Relaxed crystal structures

Ca2LaSiN (P4/mmm), relaxed in r2SCAN+rVV10:
{"group": "P4/mmm", "cell": {"a": 4.777, "c": 4.995}, "sites": [["Ca", "2e", 0, 0.5, 0.5], ["La", "1a", 0, 0, 0], ["Si", "1c", 0.5, 0.5, 0], ["N", "1b", 0, 0, 0.5]]}

NaAlSi3 (P3m1), relaxed in r2SCAN+rVV10:
{"group": "P3m1", "cell": {"a": 3.972, "c": 7.54}, "sites": [["Na", "1a", 0, 0, 0], ["Al", "1b", "1/3", "2/3", 0.6436], ["Si", "1b", "1/3", "2/3", 0.2842], ["Si", "1c", "2/3", "1/3", 0.4046], ["Si", "1c", "2/3", "1/3", 0.7344]]}

Si(NH2)N (Pca21), relaxed in r2SCAN+rVV10:
{"group": "Pca2_1", "cell": {"a": 5.337, "b": 6.841, "c": 4.834}, "sites": [["Si", "4a", 0.9073, 0.896, 0.28], ["N", "4a", 0.8814, 0.9411, 0.6308], ["N", "4a", 0.9851, 0.6542, 0.2291], ["H", "4a", 0.1642, 0.6181, 0.2802], ["H", "4a", 0.9541, 0.5982, 0.0375]]}

KSi2(NH)(NH2)N2 (P21), relaxed in r2SCAN+rVV10:
{"group": "P2_1", "cell": {"a": 5.342, "b": 4.848, "c": 8.499, "beta": 106.59}, "sites": [["K", "2a", 0.6548, 0.73, 0.4602], ["Si", "2a", 0.1309, 0.8031, 0.0798], ["Si", "2a", 0.4586, 0.2962, 0.0969], ["N", "2a", 0.1431, 0.1554, 0.0561], ["N", "2a", 0.4019, 0.6496, 0.0485], ["N", "2a", 0.106, 0.7511, 0.2806], ["N", "2a", 0.6184, 0.2306, 0.2953], ["H", "2a", 0.8148, 0.2541, 0.3142], ["H", "2a", -0.0418, 0.8838, 0.2842], ["H", "2a", 0.0261, 0.5607, 0.2831]]}

CsSi2(NH)(NH2)N2 (P21), relaxed in r2SCAN+rVV10:
{"group": "P2_1", "cell": {"a": 5.37, "b": 4.883, "c": 9.387, "beta": 108.82}, "sites": [["Cs", "2a", 0.7114, 0.73, 0.4621], ["Si", "2a", 0.1364, 0.7997, 0.0723], ["Si", "2a", 0.4641, 0.2932, 0.0884], ["N", "2a", 0.1473, 0.1517, 0.0523], ["N", "2a", 0.4031, 0.6451, 0.0435], ["N", "2a", 0.1178, 0.741, 0.2547], ["N", "2a", 0.6509, 0.2312, 0.2686], ["H", "2a", 0.8395, 0.2233, 0.266], ["H", "2a", -0.0386, 0.8628, 0.253], ["H", "2a", 0.0432, 0.5483, 0.253]]}

KSiN2H (Pca21), relaxed in r2SCAN+rVV10:
{"group": "Pca2_1", "cell": {"a": 5.505, "b": 8.533, "c": 5.01}, "sites": [["K", "4a", 0.4609, 0.3763, 0.74], ["Si", "4a", 0.4088, 0.0816, 0.2792], ["N", "4a", 0.374, 0.0434, 0.6286], ["N", "4a", 0.4959, 0.2742, 0.2376], ["H", "4a", 0.6608, 0.2648, 0.331]]}

CsSiN2H (Pca21), relaxed in r2SCAN+rVV10:
{"group": "Pca2_1", "cell": {"a": 5.484, "b": 10.539, "c": 4.988}, "sites": [["Cs", "4a", 0.4849, 0.3507, 0.74], ["Si", "4a", 0.4096, 0.0662, 0.3141], ["N", "4a", 0.3774, 0.0384, 0.6637], ["N", "4a", 0.5123, 0.2176, 0.2492], ["H", "4a", 0.6478, 0.1953, 0.1161]]}

RbSiN2H (Pca21), relaxed in r2SCAN+rVV10:
{"group": "Pca2_1", "cell": {"a": 5.469, "b": 9.17, "c": 5.012}, "sites": [["Rb", "4a", 0.469, 0.3706, 0.74], ["Si", "4a", 0.4138, 0.0763, 0.3059], ["N", "4a", 0.3744, 0.0441, 0.6544], ["N", "4a", 0.518, 0.2509, 0.2485], ["H", "4a", 0.6536, 0.2273, 0.1148]]}

KSi2N3 (C2), no spin, relaxed in r2SCAN+rVV10:
{"group": "C2", "cell": {"a": 8.261, "b": 8.231, "c": 8.969, "beta": 94.28}, "sites": [["K", "4c", 0.0864, 0, 0.6856], ["K", "4c", 0.1774, 0.7366, 0.3853], ["Si", "2a", 0, 0.1363, 0], ["Si", "2a", 0, 0.6329, 0], ["Si", "4c", 0.0208, 0.3858, 0.2412], ["Si", "4c", 0.2296, 0.6348, 0.7649], ["Si", "4c", 0.2477, 0.3829, 0.9961], ["N", "4c", 0.0985, 0.513, 0.6688], ["N", "4c", 0.1087, 0.2634, 0.8845], ["N", "4c", 0.1236, 0.7538, 0.8959], ["N", "4c", 0.1295, 0.5023, 0.1116], ["N", "4c", 0.1394, 0.016, 0.1067], ["N", "4c", 0.1559, 0.259, 0.3344]]}

RbSiN2H (Cmce), relaxed in r2SCAN+rVV10:
{"group": "Cmce", "cell": {"a": 5.653, "b": 11.952, "c": 8}, "sites": [["Rb", "8f", 0, 0.34, 0.0722], ["Si", "8f", 0, 0.0386, 0.1309], ["N", "8f", 0, 0.0989, 0.9314], ["N", "8e", 0.25, 0.0823, 0.25], ["H", "8e", 0.25, 0.1678, 0.25]]}

RbSiN2H (Cmce), relaxed in r2SCAN+rVV10:
{"group": "Cmce", "cell": {"a": 5.694, "b": 11.548, "c": 8.07}, "sites": [["Rb", "8f", 0, 0.3518, 0.0572], ["Si", "8f", 0, 0.0519, 0.1506], ["N", "8f", 0, 0.0913, 0.9358], ["N", "8e", 0.25, 0.0887, 0.25], ["H", "8f", 0, 0.1684, 0.878]]}

CsSiN2H (Cmce), relaxed in r2SCAN+rVV10:
{"group": "Cmce", "cell": {"a": 5.768, "b": 12.877, "c": 8.218}, "sites": [["Cs", "8f", 0, 0.3487, 0.0495], ["Si", "8f", 0, 0.0413, 0.1517], ["N", "8f", 0, 0.0836, 0.9445], ["N", "8e", 0.25, 0.0695, 0.25], ["H", "8f", 0, 0.1545, 0.8943]]}

CsSiN2H (C2/c), relaxed in r2SCAN+rVV10:
{"group": "C2/c", "cell": {"a": 5.819, "b": 12.909, "c": 8.087, "beta": 89.32}, "sites": [["Cs", "8f", 0.7294, 0.9067, 0.5493], ["Si", "8f", 0.752, 0.7905, 0.1521], ["N", "4e", 0, 0.8196, 0.25], ["N", "4e", 0, 0.3164, 0.25], ["N", "8f", 0.7456, 0.8358, 0.9421], ["H", "8f", 0.8368, 0.8952, 0.8955]]}

CsSiN2H (C2/c), relaxed in r2SCAN:
{"group": "C2/c", "cell": {"a": 5.819, "b": 13.408, "c": 8.169, "beta": 89.93}, "sites": [["Cs", "8f", 0.7332, 0.9022, 0.5428], ["Si", "8f", 0.7517, 0.7866, 0.1522], ["N", "4e", 0, 0.8152, 0.25], ["N", "4e", 0, 0.3081, 0.25], ["N", "8f", 0.7411, 0.8333, 0.9461], ["H", "8f", 0.8258, 0.8931, 0.9031]]}

CsSiN2H (Cmcm), relaxed in r2SCAN+rVV10:
{"group": "Cmcm", "cell": {"a": 10.027, "b": 17.091, "c": 5.691}, "sites": [["Cs", "4c", 0, 0.7019, 0.25], ["Cs", "8g", 0.2377, 0.0812, 0.25], ["Si", "4c", 0, 0.4464, 0.25], ["Si", "8g", 0.1704, 0.2766, 0.25], ["N", "4c", 0, 0.2422, 0.25], ["N", "8g", 0.1367, 0.3791, 0.25], ["N", "4b", 0, 0.5, 0], ["N", "8d", 0.25, 0.25, 0], ["H", "4c", 0, 0.1828, 0.25], ["H", "8g", 0.2258, 0.4074, 0.25]]}

CsSiN2H (Immm), relaxed in r2SCAN+rVV10:
{"group": "Immm", "cell": {"a": 6.123, "b": 11.085, "c": 4.933}, "sites": [["Cs", "4g", 0, 0.2997, 0], ["Si", "4i", 0, 0, 0.2682], ["N", "4e", 0.1907, 0, 0], ["N", "4h", 0, 0.1169, 0.5], ["H", "4e", 0.3544, 0, 0]]}

CsSiN2H (Cm), relaxed in r2SCAN+rVV10:
{"group": "Im", "cell": {"a": 6.11, "b": 4.899, "c": 10.727, "beta": 94.02}, "sites": [["Cs", "2a", 0.02, 0, 0.325], ["Cs", "2a", 1.0397, 0, 0.6869], ["Si", "4b", 0.0194, 0.249, -0.0038], ["N", "2a", 0.2303, 0, 0.0082], ["N", "2a", 0.821, 0, 0.9926], ["N", "2a", 0.0272, 0.5, 0.1162], ["N", "2a", 1.0223, 0.5, 0.8855], ["H", "2a", 0.3964, 0, 0.0064], ["H", "2a", 0.0712, 0.5, 0.2085]]}
